Relaxed structures: GaAs0.6875P0.3125/Al0.1875Ga0.8125As on GaAs(001)

Each layer is strained to the substrate's lattice, and an alloy is one quasirandom cell.

A superlattice of the two layers (Al4As42Ga44P6), relaxed in r2SCAN:
96
Lattice="7.9917 0 0 0 7.9917 0 0 0 33.532" pbc="T T T"
Ga 3.999 3.994 0.644
Ga 7.989 3.996 0.639
Ga 4.038 0.001 0.689
Ga 7.949 0 0.688
P 5.996 0.002 2.047
As 1.995 3.994 2.043
As 5.996 3.994 2.044
As 1.996 0.002 2.063
Ga 5.995 1.953 3.41
Ga 5.998 6.039 3.402
Ga 1.996 2.007 3.463
Ga 1.994 5.985 3.454
As 4.012 2.001 4.845
As 7.975 2.001 4.85
As 4.012 5.993 4.825
As 7.975 5.991 4.846
Ga 7.989 0 6.244
Ga 3.999 7.982 6.228
Ga 4.05 4.008 6.254
Ga 7.937 3.997 6.275
As 2.007 4.005 7.63
P 5.983 4.006 7.634
As 2.007 7.983 7.635
As 5.986 7.983 7.636
Ga 2.047 1.995 9.023
Ga 5.949 2.045 8.974
Ga 5.99 5.949 9.013
Ga 2.001 5.997 9.058
P 4.014 2.001 10.353
As 7.977 2.001 10.351
P 4.011 5.991 10.352
P 7.976 5.991 10.35
Ga 4 3.998 11.659
Ga 7.988 4.043 11.699
Ga 7.937 7.945 11.71
Ga 4.05 7.988 11.675
As 2.009 4.005 13.076
As 5.983 4.004 13.082
As 2.006 7.982 13.05
P 5.985 7.982 13.069
Ga 5.994 1.949 14.428
Ga 5.982 6.041 14.445
Ga 1.998 1.991 14.456
Ga 2.01 6.001 14.477
As 4.003 1.985 15.857
As 7.985 1.984 15.855
As 4.004 6.006 15.88
As 7.984 6.007 15.859
Al 0.001 0 17.28
Ga 3.995 0.005 17.29
Ga 4.006 3.991 17.263
Ga 7.983 3.995 17.252
As 1.995 0.002 18.689
As 5.997 0.002 18.689
As 1.997 3.994 18.664
As 5.995 3.994 18.681
Ga 1.999 2.003 20.091
Ga 5.993 1.999 20.096
Ga 2 5.989 20.088
Ga 5.992 5.992 20.092
As 0.001 2 21.507
As 3.995 2.001 21.506
As 0.001 5.992 21.504
As 3.995 5.99 21.504
Al 0.001 -0.001 22.908
Ga 3.995 0 22.916
Al 0 3.996 22.911
Ga 3.995 3.996 22.919
As 1.995 0 24.323
As 5.996 0 24.323
As 1.996 3.996 24.323
As 5.995 3.996 24.323
Ga 2.001 2 25.735
Ga 5.99 2 25.736
Ga 2.001 5.992 25.735
Ga 5.99 5.991 25.737
As 0.001 1.998 27.146
As 3.994 2 27.149
As 0.001 5.993 27.145
As 3.994 5.992 27.15
Al 0 -0.001 28.551
Ga 3.996 0 28.557
Ga 0.003 3.996 28.557
Ga 3.992 3.996 28.563
As 1.996 0 29.96
As 5.996 0 29.959
As 1.997 3.995 29.983
As 5.994 3.996 29.966
Ga 1.997 1.986 31.385
Ga 5.994 1.996 31.373
Ga 2 6.005 31.384
Ga 5.991 5.996 31.371
As 4.003 1.987 32.787
As 7.985 1.986 32.786
As 4.003 6.004 32.79
As 7.984 6.007 32.786
